Relaxed point defects in NaPm3Se4 (Pm-3m)

Each is one defect in a periodic cell, named by the atoms that it adds and removes. Nearby atoms may have rearranged, and its site needn't be the most stable one. Unless it was free, the lattice is the bulk crystal's, which may come from another functional.

One Pm vacancy (Na6Pm17Se24), relaxed in r2SCAN+rVV10:
47
Lattice="-5.8905 -5.8905 5.8905 -11.7809 0 11.7809 -29.4523 0 11.7809" pbc="T T T"
Se -5.891 -2.945 5.844
Pm -8.784 -2.945 5.895
Se -14.72 -0.001 5.893
Na -11.781 0 5.89
Se -11.761 -5.882 8.832
Pm -17.653 -2.945 8.835
Se -14.726 -2.945 8.836
Pm -11.799 -2.945 8.837
Pm -20.672 -0.022 8.837
Se -17.691 -0.008 8.84
Pm -14.726 -0.005 8.836
Se -11.761 -0.008 8.832
Na -23.563 -0.043 11.737
Se -14.732 -5.889 11.779
Se -23.561 -2.945 11.827
Pm -20.668 -2.945 11.776
Se -17.69 -2.945 11.763
Pm -14.73 -2.945 11.769
Se -26.507 0 11.781
Na -17.671 0 11.781
Se -14.732 -0.001 11.779
Se -32.395 -2.945 14.729
Pm -29.452 -2.945 14.726
Se -26.509 -2.945 14.723
Pm -23.551 -2.945 14.737
Se -20.617 -2.945 14.726
Pm -17.682 -2.945 14.715
Se -29.452 -0.027 14.726
Se -26.501 -5.889 17.674
Na -35.342 -5.848 17.715
Pm -32.456 -2.945 17.685
Se -29.471 -2.945 17.685
Pm -26.503 -2.945 17.684
Se -23.543 -2.945 17.689
Na -35.342 -0.043 17.715
Se -32.398 0 17.671
Pm -38.232 -5.869 20.615
Pm -32.453 -5.869 20.618
Se -29.472 -5.882 20.621
Pm -26.507 -5.886 20.617
Se -38.252 -2.945 20.617
Se -32.434 -2.945 20.616
Pm -38.232 -0.022 20.615
Na -35.344 -5.848 23.518
Se -41.214 -2.945 23.549
Pm -38.229 -2.945 23.548
Se -41.233 -5.864 26.507
